Relaxed point defects in CdZnSn2O6 (R3)

Each is one defect in a periodic cell, named by the atoms that it adds and removes. Nearby atoms may have rearranged, and its site needn't be the most stable one. Unless it was free, the lattice is the bulk crystal's, which may come from another functional.

One O vacancy (Cd6O35Sn12Zn6, charge +1, atomic moments summing to 0.7 μB), loosely relaxed in r2SCAN:
59
Lattice="-2.6996 7.7932 -4.8123 -5.3993 6.2345 4.8123 5.3993 6.2345 4.8123" pbc="T T T"
O -2.075 6.11 -3.638
O -1.551 9.18 -3.614
Sn -2.678 7.796 -2.648
O -0.834 4.558 -1.338
O -1.016 7.811 -1.32
O -3.537 9.233 -1.305
O -0.824 11.052 -1.333
Zn -0.023 6.239 -0.478
Zn -2.703 10.923 -0.477
Cd 0 3.124 0.478
Cd -2.728 7.822 0.494
Cd -5.376 12.472 0.484
Cd -0.022 12.48 0.504
O -2.089 2.997 1.188
O 0.917 4.994 1.188
O -1.581 6.071 1.193
O 0.641 7.689 1.221
O -1.753 9.656 1.226
O -4.26 10.704 1.192
O 1.133 10.745 1.21
O -2.107 12.349 1.205
O -4.46 14.344 1.209
O 0.946 14.324 1.219
O -1.549 15.393 1.215
Sn -2.702 4.673 2.151
Sn 2.685 4.713 2.172
Sn -5.417 9.341 2.157
Sn 0.009 9.363 2.192
Sn -2.704 14.03 2.175
Sn -0.016 6.253 2.601
Sn -2.708 10.905 2.61
Sn 2.711 10.904 2.587
Sn -5.392 15.602 2.613
Sn 0.005 15.586 2.612
O -1.03 4.681 3.471
O -3.49 6.138 3.503
O 1.842 6.143 3.507
O -0.826 7.918 3.504
O 4.536 7.883 3.476
O -3.74 9.327 3.467
O 1.671 9.387 3.515
O -0.853 10.84 3.532
O -3.513 12.575 3.533
O 1.925 12.579 3.491
O -1.027 14.017 3.512
O -3.533 15.479 3.503
O -0.838 17.261 3.478
Zn 0.1 12.484 4.235
Zn -2.669 7.819 4.367
Zn 2.672 7.806 4.36
Zn -2.691 17.138 4.352
Cd 0.006 9.342 5.317
Cd -2.693 13.977 5.28
O -2.082 9.263 6.011
O 0.872 11.244 6.032
O 0.497 13.843 5.982
O -1.782 15.845 6.005
Sn 0.069 12.48 7.511
O -1.018 10.948 8.282

One Zn vacancy (Cd6O36Sn12Zn5, charge -1, atomic moments summing to 0.9 μB), loosely relaxed in r2SCAN:
59
Lattice="-2.6996 7.7932 -4.8123 -5.3993 6.2345 4.8123 5.3993 6.2345 4.8123" pbc="T T T"
O -2.064 6.127 -3.601
O -1.632 9.166 -3.509
Sn -2.706 7.776 -2.581
O -0.844 4.596 -1.331
O -1.019 7.807 -1.284
O -3.57 9.21 -1.255
O -0.853 11.014 -1.277
Zn 0.02 6.252 -0.481
Zn -2.719 10.907 -0.473
Cd 0.123 3.084 0.401
Cd -5.416 12.609 0.373
Cd -2.685 7.794 0.539
Cd -0.011 12.459 0.511
O 0.614 7.662 1.143
O -4.278 10.817 1.135
O -2.01 2.963 1.184
O 0.927 4.978 1.237
O -1.57 6.029 1.179
O -4.774 7.678 1.195
O -1.768 9.67 1.198
O 1.15 10.722 1.202
O -2.073 12.374 1.231
O 0.943 14.303 1.231
O -1.548 15.402 1.225
O -4.425 14.28 1.308
Sn -2.727 4.627 2.095
Sn -5.39 9.389 2.128
Sn 2.686 4.712 2.24
Sn 0.011 9.338 2.156
Sn -2.683 14.033 2.236
Sn -5.403 15.6 2.542
Sn -0.027 6.243 2.609
Sn -2.693 10.923 2.606
Sn 2.71 10.912 2.591
Sn 0.013 15.565 2.606
O -3.57 5.974 3.414
O -3.811 9.47 3.427
O -1.036 4.655 3.463
O 1.845 6.145 3.521
O -0.708 7.924 3.454
O 1.719 9.358 3.473
O -0.827 10.806 3.469
O -3.497 12.57 3.547
O 1.872 12.554 3.51
O -1.003 14.017 3.523
O -3.544 15.497 3.52
O -0.837 17.215 3.457
Zn 2.719 7.813 4.347
Zn -2.697 17.158 4.303
Zn 0.008 12.424 4.365
Cd -0.119 9.251 5.232
Cd -2.692 14.038 5.324
O 0.885 11.159 5.948
O -1.568 12.301 6.049
O -1.749 15.906 5.988
O -2.074 9.314 6.12
Sn 0.004 12.476 7.419
O -0.839 14.152 8.278
O -1.031 10.955 8.363

One Sn vacancy (Cd6O36Sn11Zn6, charge -4), loosely relaxed in r2SCAN:
59
Lattice="-2.6996 7.7932 -4.8123 -5.3993 6.2345 4.8123 5.3993 6.2345 4.8123" pbc="T T T"
O -0.879 4.572 -1.338
O -0.845 10.994 -1.33
O -0.774 7.727 -1.197
O -3.571 9.469 -1.207
Zn 0.048 6.13 -0.476
Zn -2.696 11.02 -0.448
Cd -2.698 7.779 -0.02
Cd -0.004 2.896 0.6
Cd -5.622 12.627 0.636
Cd 0.24 12.567 0.618
O 3.16 12.158 0.989
O 0.882 14.532 0.99
O -2.069 3.121 1.18
O 0.898 4.928 1.189
O -1.613 6.115 1.242
O -4.727 7.701 1.229
O -1.827 9.574 1.242
O 1.031 10.646 1.212
O -1.977 12.348 1.218
O -4.354 14.281 1.234
O -1.576 15.449 1.245
O 0.652 7.662 1.292
O -4.33 10.869 1.28
Sn -2.713 4.707 2.217
Sn 2.676 4.653 2.201
Sn -0.059 9.316 2.21
Sn -5.403 9.38 2.174
Sn -2.629 14.042 2.209
Sn 2.655 10.997 2.547
Sn 0.164 15.567 2.544
Sn -0.038 6.232 2.592
Sn -2.704 10.906 2.569
Sn -5.468 15.5 2.583
O -0.793 17.218 3.444
O -1.047 4.756 3.546
O -3.563 6.122 3.504
O 1.812 6.102 3.468
O -0.869 7.882 3.542
O 1.658 9.332 3.487
O -3.751 9.414 3.505
O -0.902 10.747 3.537
O -3.433 12.563 3.538
O -0.957 14.036 3.48
O -3.519 15.492 3.503
O 1.71 12.396 3.583
Zn -2.735 7.835 4.345
Zn 2.68 7.788 4.326
Zn -2.632 17.139 4.281
Zn -0.052 12.43 4.366
Cd 0.028 9.355 5.313
Cd -2.729 14.038 5.29
O -4.039 7.586 5.847
O -1.583 12.294 6.013
O -2 9.263 6.081
O 0.897 11.197 6.091
O -1.78 15.796 6.066
Sn -0.009 12.502 7.424
O -1.057 10.953 8.285
O -0.826 14.161 8.279

One Sn vacancy (Cd6O36Sn11Zn6, charge -3, atomic moments summing to 0.9 μB), loosely relaxed in r2SCAN:
59
Lattice="-2.6996 7.7932 -4.8123 -5.3993 6.2345 4.8123 5.3993 6.2345 4.8123" pbc="T T T"
O -0.88 4.573 -1.338
O -0.839 10.992 -1.329
O -0.786 7.722 -1.21
O -3.563 9.457 -1.218
Zn 0.051 6.137 -0.472
Zn -2.693 11.014 -0.45
Cd -2.695 7.782 0.006
Cd -0.011 2.928 0.589
Cd 0.187 12.535 0.595
Cd -5.557 12.613 0.61
O 3.196 12.168 1.005
O 0.864 14.501 1.006
O -2.075 3.1 1.19
O 0.898 4.929 1.192
O -1.61 6.109 1.237
O -4.743 7.704 1.227
O -1.819 9.582 1.237
O 1.059 10.657 1.217
O -1.994 12.344 1.215
O -4.356 14.3 1.232
O -1.556 15.44 1.232
O 0.66 7.663 1.288
O -4.323 10.854 1.273
Sn -2.717 4.709 2.211
Sn 2.673 4.652 2.199
Sn -0.053 9.316 2.202
Sn -5.402 9.381 2.177
Sn -2.629 14.037 2.205
Sn -0.037 6.234 2.592
Sn -2.703 10.9 2.577
Sn 2.644 10.987 2.592
Sn -5.456 15.5 2.603
Sn 0.15 15.573 2.571
O -1.048 4.748 3.54
O -3.564 6.125 3.511
O 1.815 6.098 3.475
O -0.863 7.885 3.539
O 1.663 9.324 3.496
O -3.754 9.407 3.51
O -0.892 10.749 3.533
O -3.435 12.565 3.533
O -0.964 14.041 3.484
O -3.511 15.497 3.499
O -0.807 17.227 3.456
O 1.712 12.418 3.577
Zn -2.727 7.834 4.331
Zn 2.673 7.777 4.333
Zn -2.647 17.141 4.278
Zn -0.054 12.432 4.366
Cd 0.02 9.351 5.31
Cd -2.716 14.046 5.292
O -4.04 7.607 5.85
O -1.588 12.294 6.018
O -1.783 15.856 6.046
O -2.021 9.249 6.065
O 0.894 11.194 6.085
Sn -0.01 12.5 7.421
O -1.053 10.942 8.289
O -0.847 14.16 8.277

One interstitial O atom (Cd6O37Sn12Zn6, charge -1, atomic moments summing to 0.9 μB), loosely relaxed in r2SCAN:
61
Lattice="-2.6996 7.7932 -4.8123 -5.3993 6.2345 4.8123 5.3993 6.2345 4.8123" pbc="T T T"
Sn -2.653 7.718 -2.815
O -3.393 9.192 -1.589
O -0.977 7.73 -1.441
O -0.825 10.971 -1.39
O -1.007 4.428 -1.186
Zn 0.071 6.111 -0.756
Zn -2.67 10.894 -0.578
Cd -2.687 7.844 0.345
O -4.335 10.168 0.341
Cd -5.325 12.419 0.304
Cd 0.023 3.055 0.409
Cd -0.025 12.438 0.434
O -2.056 2.974 1.127
O 0.949 4.95 1.103
O -1.591 6.085 1.124
O 0.605 7.701 1.148
O -7.444 12.265 1.098
O 0.96 14.295 1.061
O -6.884 15.34 1.054
O -1.513 15.358 1.143
O -4.75 7.628 1.164
O -1.783 9.679 1.208
O 1.123 10.709 1.178
O -2.105 12.333 1.18
O -4.391 14.303 1.157
Sn -2.701 4.668 2.035
Sn 2.698 4.657 2.115
Sn -5.346 9.394 2.065
O -4.609 11.365 2.084
Sn -0.02 9.339 2.153
Sn -2.65 14.034 2.176
Sn -0.009 6.229 2.471
Sn -5.368 15.547 2.513
Sn 0.072 15.587 2.539
Sn 2.688 10.863 2.571
Sn -2.669 10.954 2.648
O -0.884 17.254 3.315
O -1.008 4.664 3.364
O -3.532 6.07 3.417
O 1.837 6.092 3.411
O -0.835 7.863 3.447
O -3.678 9.303 3.398
O 1.657 9.301 3.445
O 1.882 12.571 3.382
O -0.925 14.056 3.44
O -3.521 15.509 3.435
O -0.808 10.798 3.486
O -3.302 12.685 3.657
Zn -2.697 7.738 4.242
Zn 2.731 7.75 4.272
Zn 0.047 12.484 4.31
Zn -2.676 17.151 4.282
Cd 0.018 9.291 5.273
Cd -2.685 14.044 5.339
O 0.925 11.196 5.909
O -2.071 9.229 5.955
O -1.553 12.267 5.987
O -1.751 15.883 5.975
Sn 0.006 12.454 7.357
O -0.809 14.123 8.218
O -1.031 10.904 8.255

One interstitial Sn atom (Cd6O36Sn13Zn6, charge +4), loosely relaxed in r2SCAN:
61
Lattice="-2.6996 7.7932 -4.8123 -5.3993 6.2345 4.8123 5.3993 6.2345 4.8123" pbc="T T T"
O -2.013 6.387 -3.482
O -1.782 9.129 -3.498
Sn -2.685 7.85 -2.031
O -0.847 4.586 -1.288
O -0.84 11.05 -1.33
O -0.916 7.929 -1.115
O -3.673 9.337 -1.149
Zn 0.058 6.278 -0.411
Zn -2.713 10.96 -0.41
Sn -0.011 0.025 0.003
Cd -0.005 3.256 0.547
Cd -0.131 12.45 0.503
Cd -5.296 12.421 0.552
Cd -2.675 7.857 0.957
O -4.836 7.825 1.068
O 1.217 10.827 1.141
O -4.549 14.413 1.142
O -1.521 15.394 1.141
O -2.067 2.942 1.191
O 0.905 5.06 1.215
O 0.647 7.69 1.231
O -1.741 9.751 1.188
O -2.16 12.375 1.18
O -1.595 6.06 1.284
O -4.242 10.717 1.274
O 1.116 14.177 1.336
Sn 0.037 9.404 2.091
Sn -2.747 14.064 2.099
Sn -2.672 4.624 2.198
Sn 2.633 4.71 2.182
Sn -5.407 9.397 2.224
Sn -0.011 6.274 2.647
Sn 2.719 10.926 2.603
Sn -5.385 15.637 2.613
Sn -0.032 15.62 2.603
Sn -2.713 10.947 2.651
O 1.653 9.406 3.435
O -0.828 10.801 3.449
O -1.051 14.058 3.414
O -3.525 15.49 3.436
O -1.063 4.724 3.539
O 1.871 6.12 3.535
O -3.78 6.227 3.512
O -0.833 7.962 3.454
O -3.741 9.338 3.532
O -3.549 12.635 3.46
O -0.847 17.289 3.523
O 1.906 12.484 3.668
Zn -0.031 12.493 3.885
Zn -2.59 7.89 4.339
Zn 2.543 7.882 4.277
Zn -2.695 17.042 4.296
Cd -0.036 9.34 5.24
Cd -2.709 14.075 5.241
O -1.686 12.209 5.844
O 1.055 11.106 5.92
O -2.116 9.278 6.036
O -1.746 15.933 6.03
Sn -0.021 12.451 6.875
O -0.875 11.086 8.338
O -0.824 13.929 8.335

One interstitial Sn atom (Cd6O36Sn13Zn6, charge +2), loosely relaxed in r2SCAN:
61
Lattice="-2.6996 7.7932 -4.8123 -5.3993 6.2345 4.8123 5.3993 6.2345 4.8123" pbc="T T T"
O -1.602 9.077 -3.777
Sn -2.718 7.752 -2.695
O -1.025 7.678 -1.488
O -0.995 11.01 -1.494
O -0.874 4.525 -1.406
O -3.504 9.221 -1.333
Zn -0.044 6.105 -0.601
Zn -2.857 11.005 -0.613
Sn -0.019 9.364 0.132
Cd 0.026 3.13 0.438
Cd -2.833 7.797 0.447
Cd -5.466 12.449 0.431
Cd 0.001 12.557 0.45
O 0.893 5.112 1.099
O -1.536 6.162 1.142
O -4.264 10.678 1.114
O -2.078 12.246 1.142
O 3.203 12.279 1.117
O -4.418 14.211 1.128
O -1.469 15.343 1.112
O -2.004 3.023 1.229
O 0.96 14.355 1.158
O -1.641 9.461 1.484
O 0.84 10.725 1.527
O 0.712 7.942 1.553
Sn -2.683 4.727 2.075
Sn 2.617 4.692 2.125
Sn -5.484 9.342 2.087
Sn -2.645 13.983 2.078
Sn -5.407 15.542 2.282
Sn -0.02 6.269 2.6
Sn -2.774 10.919 2.586
Sn 2.654 10.917 2.61
Sn 0.036 15.587 2.576
Sn -0.047 9.391 2.954
O -3.399 15.651 3.151
O -1.087 4.749 3.434
O -3.579 6.107 3.433
O -3.81 9.36 3.419
O -1.019 14.032 3.444
O -0.802 17.27 3.411
O 1.829 6.099 3.486
O 4.524 7.913 3.454
O -3.562 12.627 3.452
O 1.841 12.591 3.472
O -0.872 7.761 3.743
O -1.066 10.91 3.731
O 1.768 9.482 3.776
Zn -2.813 7.789 4.118
Zn -2.567 17.182 4.287
Zn 2.707 7.791 4.351
Zn -0.018 12.497 4.367
Cd -2.678 13.954 5.235
O -2.19 9.291 5.865
Cd -0.019 9.312 5.959
O 0.914 11.248 5.988
O 0.524 13.898 5.965
O -1.9 15.893 5.952
O -1.602 12.295 6.065
Sn -0.057 12.467 7.43
O -1.064 10.84 8.266

One interstitial Sn atom (Cd6O36Sn13Zn6, charge +3, atomic moments summing to 0.8 μB), loosely relaxed in r2SCAN:
61
Lattice="-2.6996 7.7932 -4.8123 -5.3993 6.2345 4.8123 5.3993 6.2345 4.8123" pbc="T T T"
O -2.011 6.386 -3.459
O -1.783 9.136 -3.474
Sn -2.689 7.852 -2.014
O -0.843 4.582 -1.282
O -0.84 11.056 -1.324
O -0.912 7.926 -1.102
O -3.676 9.35 -1.139
Zn 0.054 6.273 -0.412
Zn -2.709 10.963 -0.41
Sn -0.012 0.025 0.008
Cd 0.001 3.249 0.54
Cd -5.307 12.418 0.544
Cd -0.125 12.46 0.503
O -4.84 7.822 1.05
Cd -2.677 7.85 0.964
O 1.211 10.829 1.142
O -4.551 14.407 1.141
O -1.528 15.394 1.137
O -2.066 2.942 1.189
O 0.914 5.058 1.214
O 0.655 7.691 1.233
O -1.742 9.751 1.187
O -2.159 12.373 1.182
O -1.579 6.056 1.274
O -4.246 10.72 1.277
O 1.104 14.177 1.363
Sn 0.039 9.406 2.088
Sn -2.751 14.064 2.099
Sn -2.67 4.628 2.193
Sn 2.645 4.707 2.181
Sn -5.413 9.392 2.219
Sn -0.002 6.273 2.646
Sn 2.72 10.934 2.607
Sn -5.393 15.636 2.615
Sn -0.034 15.617 2.604
Sn -2.715 10.945 2.653
O -0.832 7.962 3.45
O 1.653 9.407 3.435
O -0.827 10.801 3.447
O -1.065 14.058 3.418
O -3.53 15.49 3.435
O -1.054 4.724 3.538
O 1.878 6.128 3.533
O -3.756 6.23 3.493
O -3.734 9.333 3.526
O -3.554 12.633 3.459
O -0.848 17.29 3.52
O 1.9 12.483 3.684
Zn -0.036 12.497 3.909
Zn -2.594 7.876 4.334
Zn 2.553 7.887 4.278
Zn -2.699 17.047 4.292
Cd -0.04 9.34 5.24
Cd -2.702 14.081 5.243
O -1.683 12.207 5.828
O 1.053 11.103 5.913
O -2.122 9.269 6.026
O -1.75 15.948 6.019
Sn -0.019 12.453 6.874
O -0.879 11.065 8.321
O -0.832 13.939 8.316

O in place of one Cd atom (Cd5O37Sn12Zn6, charge +2), loosely relaxed in r2SCAN:
60
Lattice="-2.6996 7.7932 -4.8123 -5.3993 6.2345 4.8123 5.3993 6.2345 4.8123" pbc="T T T"
O -2.139 6.119 -3.607
O -1.558 9.137 -3.615
Sn -2.711 7.801 -2.519
O -1.002 7.816 -1.354
O -3.56 9.353 -1.36
O -0.846 11.003 -1.3
O -0.93 4.588 -1.249
Zn -2.728 10.975 -0.547
Zn -0.174 6.322 -0.385
Cd -5.475 12.507 0.469
Cd 0.027 12.483 0.532
Cd -0.004 3.095 0.6
O -2.811 8.133 0.734
O -2.125 3.007 1.141
O 0.93 4.983 1.223
O -1.537 6.084 1.214
O 0.62 7.653 1.217
O -4.011 7.963 1.223
O -2.134 9.252 1.189
O 1.068 10.64 1.187
O -2.096 12.219 1.223
O -4.441 14.327 1.164
O 0.971 14.364 1.181
O -1.556 15.346 1.191
O -4.306 10.769 1.262
Sn -2.703 4.702 2.106
Sn 2.682 4.673 2.18
Sn 0.036 9.266 2.231
Sn -2.711 14.002 2.165
Sn -5.448 9.477 2.298
Sn 0.001 6.225 2.637
Sn 2.641 10.925 2.596
Sn -5.39 15.575 2.602
Sn -0.009 15.585 2.59
Sn -2.826 10.974 2.729
O -0.93 10.697 3.375
O 1.749 12.54 3.424
O -0.861 17.279 3.43
O -1.065 4.693 3.49
O -3.551 6.136 3.463
O 1.877 6.125 3.505
O -0.862 7.892 3.506
O 1.665 9.347 3.526
O -3.583 12.636 3.542
O -1.004 13.994 3.502
O -3.518 15.468 3.471
O -3.781 9.404 3.584
Zn -0.015 12.355 4.259
Zn -2.679 17.088 4.344
Zn -2.724 7.793 4.386
Zn 2.705 7.791 4.373
Cd -2.71 14.024 5.29
Cd 0.008 9.317 5.359
O -2.086 9.248 6.011
O 0.907 11.283 5.976
O -1.481 12.303 6.009
O -1.742 15.878 6.023
Sn -0.024 12.325 7.511
O -0.748 14.096 8.148
O -1.07 10.838 8.332

O in place of one Cd atom (Cd5O37Sn12Zn6, charge -4), loosely relaxed in r2SCAN:
60
Lattice="-2.6996 7.7932 -4.8123 -5.3993 6.2345 4.8123 5.3993 6.2345 4.8123" pbc="T T T"
O -2.086 6.126 -3.536
Sn -2.718 7.848 -2.357
O -3.116 10.04 -2.196
O -0.832 4.513 -1.307
O -0.941 7.821 -1.307
O -0.682 10.96 -1.235
O -4.066 8.452 -0.817
Zn -0.157 6.231 -0.391
Zn -2.684 10.648 -0.419
Cd -5.428 12.508 0.536
Cd -0.027 3.008 0.602
Cd 0.056 12.427 0.603
O 1.161 10.609 1.142
O -6.774 15.202 1.09
O -1.506 6.012 1.209
O 0.641 7.608 1.222
O -1.815 9.663 1.175
O -4.27 10.746 1.249
O -2.034 12.348 1.247
O -4.333 14.302 1.207
O -1.524 15.403 1.25
O 0.962 4.903 1.282
O 0.984 14.285 1.259
O -4.763 7.62 1.482
Sn -0.078 9.285 2.109
Sn -2.711 4.716 2.15
Sn -5.345 9.335 2.246
Sn -2.635 14.014 2.221
Sn 2.694 4.625 2.277
Sn -5.351 15.553 2.547
Sn -0.026 6.176 2.636
Sn 2.718 10.8 2.55
Sn -2.67 10.899 2.623
Sn 0.148 15.629 2.645
O 1.641 9.244 3.399
O -3.549 6.063 3.545
O -0.854 7.858 3.502
O -0.829 10.701 3.473
O 1.956 12.334 3.496
O -3.571 12.532 3.516
O -1.095 14.016 3.546
O -3.522 15.461 3.508
O -0.808 17.246 3.507
O -1.097 4.72 3.58
O 1.815 6.074 3.588
O 4.526 7.898 3.632
O -3.709 9.38 3.576
O -3.707 18.674 3.604
Zn -2.723 7.755 4.306
Zn -2.656 17.097 4.34
Zn 2.643 7.776 4.406
Zn 0.447 12.981 4.523
Cd 0.063 9.392 5.239
Cd -2.691 13.955 5.291
O 3.09 9.306 5.861
O -2.005 9.255 6.048
O -1.695 15.818 6.005
O 0.876 11.233 6.091
O -1.63 12.292 6.206
Sn -0.036 12.449 7.552

O in place of one Cd atom (Cd5O37Sn12Zn6, charge +1, atomic moments summing to 0.9 μB), loosely relaxed in r2SCAN:
60
Lattice="-2.6996 7.7932 -4.8123 -5.3993 6.2345 4.8123 5.3993 6.2345 4.8123" pbc="T T T"
O -2.152 6.114 -3.608
O -1.558 9.138 -3.623
Sn -2.722 7.803 -2.52
O -1.009 7.82 -1.36
O -3.578 9.35 -1.4
O -0.943 4.578 -1.261
O -0.845 11.001 -1.293
Zn -2.751 10.928 -0.532
Zn -0.214 6.318 -0.381
Cd -5.479 12.518 0.469
Cd 0.016 12.475 0.528
Cd -0.006 3.11 0.6
O -2.784 8.121 0.835
O -2.136 2.998 1.121
O 0.972 4.967 1.226
O -1.5 6.025 1.217
O 0.612 7.65 1.214
O -4.064 8.014 1.183
O -2.108 9.331 1.21
O 1.047 10.633 1.189
O -2.086 12.242 1.244
O -4.441 14.332 1.181
O 0.964 14.352 1.166
O -1.566 15.346 1.195
O -4.321 10.809 1.277
Sn -2.686 4.699 2.105
Sn 2.703 4.674 2.19
Sn -0.007 9.258 2.22
Sn -2.709 14.003 2.179
Sn -5.439 9.483 2.28
Sn 0.003 6.2 2.628
Sn 2.626 10.911 2.585
Sn -5.392 15.582 2.598
Sn -0.017 15.585 2.576
Sn -2.827 10.975 2.719
O -0.933 10.702 3.396
O 1.755 12.532 3.428
O -0.859 17.276 3.424
O -1.059 4.68 3.509
O -3.54 6.134 3.467
O 1.888 6.129 3.5
O -0.846 7.873 3.521
O 1.653 9.333 3.508
O -1.004 13.999 3.51
O -3.523 15.472 3.48
O -3.782 9.406 3.585
O -3.586 12.637 3.553
Zn -0.012 12.364 4.255
Zn -2.674 17.091 4.336
Zn -2.722 7.795 4.378
Zn 2.716 7.79 4.359
Cd 0.02 9.318 5.345
Cd -2.72 14.015 5.3
O -2.068 9.251 6.019
O 0.921 11.279 5.974
O -1.466 12.309 6.009
O -1.746 15.872 6.013
Sn 0.002 12.34 7.497
O -0.747 14.1 8.137
O -1.048 10.853 8.33

O in place of one Cd atom (Cd5O37Sn12Zn6, charge -1, atomic moments summing to 0.9 μB), loosely relaxed in r2SCAN:
60
Lattice="-2.6996 7.7932 -4.8123 -5.3993 6.2345 4.8123 5.3993 6.2345 4.8123" pbc="T T T"
O -2.09 6.122 -3.592
O -1.591 9.146 -3.604
Sn -2.713 7.784 -2.493
O -0.97 7.804 -1.378
O -3.582 9.314 -1.387
O -0.9 4.566 -1.277
O -0.813 11.015 -1.329
Zn -0.152 6.302 -0.398
Zn -2.669 10.781 -0.424
Cd -5.414 12.492 0.493
Cd 0.007 12.454 0.532
Cd -0.006 3.119 0.579
O -2.129 3.007 1.141
O -4.699 7.722 1.114
O -3.281 7.785 1.106
O 1.147 10.66 1.141
O 0.978 4.966 1.221
O -1.497 6.004 1.214
O 0.631 7.646 1.207
O -1.773 9.753 1.186
O -4.291 10.753 1.243
O -2.076 12.397 1.223
O 0.953 14.324 1.204
O -4.443 14.359 1.157
O -1.573 15.406 1.198
Sn -2.678 4.702 2.148
Sn -0.06 9.317 2.112
Sn 2.713 4.679 2.19
Sn -2.717 14.041 2.185
Sn -5.402 9.427 2.264
Sn -0.007 6.207 2.62
Sn -2.694 10.931 2.604
Sn 2.665 10.888 2.571
Sn -5.405 15.591 2.561
Sn -0.013 15.6 2.576
O 1.651 9.322 3.449
O 1.776 12.5 3.408
O -1.022 4.64 3.522
O -3.544 6.127 3.505
O 1.871 6.128 3.502
O -0.826 7.895 3.494
O -3.744 9.39 3.542
O -0.84 10.785 3.507
O -3.555 12.581 3.503
O -1.031 14.049 3.507
O -3.544 15.485 3.476
O -0.851 17.27 3.463
Zn -2.693 7.806 4.282
Zn 2.698 7.792 4.34
Zn 0.019 12.457 4.296
Zn -2.694 17.124 4.341
Cd 0.016 9.361 5.262
Cd -2.722 14.015 5.281
O -2.064 9.261 6.003
O 0.926 11.237 6.035
O -1.723 15.849 6.023
O -1.51 12.326 6.053
Sn 0.003 12.411 7.483
O -1.034 10.895 8.334
O -0.797 14.12 8.267

O in place of one Cd atom (Cd5O37Sn12Zn6, charge -3, atomic moments summing to 0.9 μB), loosely relaxed in r2SCAN:
60
Lattice="-2.6996 7.7932 -4.8123 -5.3993 6.2345 4.8123 5.3993 6.2345 4.8123" pbc="T T T"
O -2.078 6.117 -3.553
Sn -2.69 7.806 -2.409
O -3.132 9.932 -2.025
O -0.84 4.512 -1.303
O -0.952 7.808 -1.315
O -0.69 10.974 -1.231
O -4.07 8.549 -0.805
Zn -0.154 6.231 -0.388
Zn -2.632 10.778 -0.337
Cd -5.418 12.477 0.521
Cd -0.031 2.998 0.625
Cd 0.066 12.439 0.603
O 1.169 10.617 1.148
O -6.831 15.251 1.118
O -1.499 6.004 1.211
O 0.647 7.609 1.223
O -1.802 9.67 1.203
O -2.04 12.339 1.236
O -4.379 14.304 1.201
O -1.551 15.394 1.234
O 0.95 4.872 1.302
O -4.257 10.752 1.269
O 0.99 14.303 1.276
O -4.789 7.62 1.39
Sn -0.065 9.291 2.121
Sn -2.698 4.713 2.156
Sn -5.338 9.33 2.235
Sn -2.671 13.999 2.204
Sn 2.703 4.632 2.273
Sn -0.016 6.186 2.636
Sn 2.721 10.813 2.557
Sn -5.364 15.557 2.568
Sn 0.056 15.61 2.619
Sn -2.664 10.889 2.656
O 1.658 9.267 3.418
O 1.911 12.386 3.45
O -3.545 6.076 3.537
O -0.838 7.865 3.511
O -0.808 10.733 3.492
O -3.56 12.538 3.524
O -1.076 14.001 3.511
O -3.52 15.448 3.503
O -0.818 17.247 3.499
O -1.074 4.708 3.574
O 1.833 6.086 3.579
O 4.555 7.891 3.602
O -3.712 9.361 3.577
Zn -2.71 7.753 4.313
Zn -2.672 17.102 4.338
Zn 2.663 7.782 4.363
Zn 0.372 12.89 4.483
Cd 0.039 9.389 5.245
Cd -2.688 13.965 5.295
O 3.159 9.271 5.905
O -1.694 15.825 6.005
O -2.02 9.244 6.056
O 0.903 11.218 6.07
O -1.617 12.278 6.167
Sn -0.019 12.447 7.511
O -1.001 10.891 8.402

O in place of one Zn atom (Cd6O37Sn12Zn5, charge +2), loosely relaxed in r2SCAN:
60
Lattice="-2.6996 7.7932 -4.8123 -5.3993 6.2345 4.8123 5.3993 6.2345 4.8123" pbc="T T T"
O -2.032 6.11 -3.533
O -1.608 9.191 -3.522
Sn -2.692 7.789 -2.592
O -0.847 4.47 -1.286
O -1.003 7.79 -1.268
O -3.557 9.238 -1.256
O -0.787 11.024 -1.348
Zn -0.017 6.189 -0.616
Zn -2.617 10.877 -0.592
Cd -0.01 3.049 0.499
Cd -2.666 7.811 0.511
Cd -5.373 12.513 0.473
Cd -0.013 12.544 0.451
O 0.989 4.943 1.116
O -1.745 9.735 1.136
O -2.107 2.99 1.184
O -1.574 6.023 1.214
O 1.158 10.843 1.187
O -2.093 12.413 1.164
O 0.957 14.347 1.227
O -1.545 15.403 1.189
O -4.751 7.68 1.251
O -4.426 14.263 1.285
O 0.525 7.7 1.385
O -4.302 10.675 1.418
Sn -5.574 9.306 2.09
Sn 0.019 9.494 2.085
Sn -2.731 4.636 2.163
Sn 2.73 4.676 2.172
Sn -2.68 14.062 2.209
Sn 0.009 6.089 2.52
Sn -2.636 11.006 2.528
Sn -5.384 15.563 2.538
Sn 2.674 10.941 2.646
Sn 0.011 15.579 2.623
O -1.013 4.629 3.477
O -3.572 5.992 3.487
O 1.821 6.139 3.464
O 4.569 7.917 3.506
O -1.249 8.005 3.483
O -3.294 9.029 3.453
O 1.587 9.367 3.494
O -0.84 10.81 3.485
O -3.502 12.536 3.546
O -1.02 14.03 3.52
O -3.551 15.468 3.542
O -0.825 17.227 3.524
O 1.866 12.584 3.551
O -2.516 8.078 4.039
Zn 2.664 7.806 4.37
Zn 0.006 12.498 4.391
Zn -2.71 17.141 4.366
Cd 0.038 9.373 5.31
Cd -2.811 13.975 5.297
O 0.923 11.243 5.987
O -1.548 12.322 6.037
O -1.909 15.866 6.008
O -1.979 9.263 6.06
Sn -0.001 12.463 7.456
O -1.025 10.928 8.33
